Relaxed structures: InHF2

Biaxial strain was applied to InHF2 in the (001) plane. Positive strain is tensile. Indices refer to the conventional cell of the ordered crystal (P4/mmm). The atoms and the rest of the lattice relaxed, so that the only stress is the imposed one.

InHF2 (P4/mmm), -1.5% biaxial strain in the (001) plane, relaxed in PBE (Quantum ESPRESSO):
{"group": "P4/mmm", "cell": {"a": 4.19, "c": 3.722}, "sites": [["F", "2e", 0, 0.5, 0.5], ["H", "1c", 0.5, 0.5, 0], ["In", "1d", 0.5, 0.5, 0.5]]}

InHF2 (P4/mmm), +1.5% biaxial strain in the (001) plane, relaxed in PBE (Quantum ESPRESSO):
{"group": "P4/mmm", "cell": {"a": 4.318, "c": 3.698}, "sites": [["F", "2e", 0, 0.5, 0.5], ["H", "1c", 0.5, 0.5, 0], ["In", "1d", 0.5, 0.5, 0.5]]}

InHF2 (P4/mmm), +3% biaxial strain in the (001) plane, relaxed in PBE (Quantum ESPRESSO):
{"group": "P4/mmm", "cell": {"a": 4.382, "c": 3.688}, "sites": [["F", "2e", 0, 0.5, 0.5], ["H", "1c", 0.5, 0.5, 0], ["In", "1d", 0.5, 0.5, 0.5]]}

InHF2 (P4/mmm), +3% biaxial strain in the (001) plane, other dimensions held, relaxed in PBE (Quantum ESPRESSO):
{"group": "P4/mmm", "cell": {"a": 4.382, "c": 3.709}, "sites": [["F", "2e", 0, 0.5, 0.5], ["H", "1c", 0.5, 0.5, 0], ["In", "1d", 0.5, 0.5, 0.5]]}
